Relaxed structures from a DFT study of a free-standing 2.12 nm diameter [2-1-10] nanowire of Os (P63/mmc); 69 atoms per repeat

They can include metastable forms, forms that only their symmetry keeps from distorting, and reference structures, such as a clean host or a free molecule. Many lattices were held, and may come from another functional.

A wire (69 Os atoms), relaxed in PBEsol:
69
Lattice="2.7405 0 0 0 32.3 0 0 -16.15 27.9726" pbc="T F F"
Os 1.37 1.991 5.494
Os 0 4.225 5.472
Os 1.37 6.587 5.462
Os 0 8.891 5.46
Os 1.37 11.254 5.481
Os 0 13.476 5.473
Os 0 1.132 7.535
Os 1.37 3.419 7.539
Os 0 5.798 7.541
Os 1.37 8.137 7.535
Os 0 10.473 7.548
Os 1.37 12.86 7.534
Os 0 15.124 7.622
Os 1.37 1.841 9.677
Os 0 4.221 9.692
Os 1.37 6.56 9.685
Os 0 8.918 9.689
Os 1.37 11.267 9.681
Os 0 13.667 9.699
Os 1.37 15.944 9.668
Os 0 -0.422 9.764
Os 1.37 -1.217 11.841
Os 0 1.047 11.823
Os 0 15.214 11.845
Os 1.37 3.414 11.856
Os 0 5.78 11.86
Os 1.37 8.127 11.86
Os 0 10.494 11.851
Os 1.37 12.837 11.852
Os 1.37 17.465 11.907
Os 0 -0.533 13.986
Os 1.37 1.811 13.986
Os 0 4.19 13.986
Os 1.37 6.55 13.986
Os 0 8.921 13.986
Os 1.37 11.265 13.986
Os 0 13.639 13.986
Os 1.37 16.009 13.986
Os 0 18.276 13.986
Os 1.37 -1.217 16.132
Os 0 1.047 16.15
Os 1.37 3.414 16.116
Os 0 5.78 16.113
Os 1.37 8.127 16.112
Os 0 10.494 16.121
Os 1.37 12.837 16.121
Os 0 15.214 16.127
Os 1.37 17.465 16.066
Os 0 -0.422 18.209
Os 1.37 1.841 18.296
Os 0 4.221 18.281
Os 1.37 6.56 18.288
Os 0 8.918 18.283
Os 1.37 11.267 18.292
Os 0 13.667 18.273
Os 1.37 15.944 18.305
Os 0 1.132 20.437
Os 1.37 3.419 20.434
Os 0 5.798 20.432
Os 1.37 8.137 20.438
Os 0 10.473 20.425
Os 1.37 12.86 20.439
Os 0 15.124 20.351
Os 1.37 1.991 22.478
Os 0 4.225 22.501
Os 1.37 6.587 22.511
Os 0 8.891 22.513
Os 1.37 11.254 22.491
Os 0 13.476 22.5

A wire (69 Os atoms), relaxed in r2SCAN:
69
Lattice="2.7405 0 0 0 32.3 0 0 -16.15 27.9726" pbc="T F F"
Os 0 4.209 5.436
Os 1.37 6.588 5.427
Os 0 8.893 5.426
Os 1.37 11.273 5.445
Os 0 13.5 5.43
Os 1.37 1.967 5.459
Os 0 1.106 7.508
Os 1.37 3.396 7.508
Os 0 5.788 7.511
Os 1.37 8.137 7.505
Os 0 10.482 7.518
Os 1.37 12.884 7.498
Os 0 15.147 7.603
Os 1.37 1.819 9.662
Os 0 4.208 9.671
Os 1.37 6.556 9.661
Os 0 8.924 9.667
Os 1.37 11.281 9.657
Os 0 13.689 9.683
Os 1.37 15.976 9.653
Os 0 -0.452 9.754
Os 1.37 -1.258 11.834
Os 0 1.02 11.811
Os 1.37 3.397 11.85
Os 0 5.768 11.849
Os 1.37 8.123 11.85
Os 0 10.498 11.84
Os 1.37 12.846 11.845
Os 0 15.234 11.837
Os 1.37 17.494 11.901
Os 0 -0.56 13.986
Os 1.37 1.792 13.986
Os 0 4.181 13.986
Os 1.37 6.547 13.986
Os 0 8.925 13.986
Os 1.37 11.276 13.986
Os 0 13.658 13.986
Os 1.37 16.043 13.986
Os 0 18.323 13.986
Os 1.37 -1.258 16.139
Os 1.37 3.397 16.123
Os 0 5.768 16.124
Os 1.37 8.123 16.123
Os 0 10.498 16.133
Os 1.37 12.846 16.128
Os 0 15.234 16.136
Os 1.37 17.494 16.072
Os 0 1.02 16.162
Os 0 -0.452 18.219
Os 1.37 1.819 18.31
Os 0 4.208 18.302
Os 1.37 6.556 18.312
Os 0 8.924 18.306
Os 1.37 11.281 18.316
Os 0 13.689 18.29
Os 1.37 15.976 18.319
Os 0 15.147 20.369
Os 0 1.106 20.464
Os 1.37 3.396 20.465
Os 0 5.788 20.462
Os 1.37 8.137 20.468
Os 0 10.482 20.454
Os 1.37 12.884 20.474
Os 1.37 1.967 22.513
Os 0 4.209 22.537
Os 1.37 6.588 22.546
Os 0 8.893 22.547
Os 1.37 11.273 22.528
Os 0 13.5 22.543
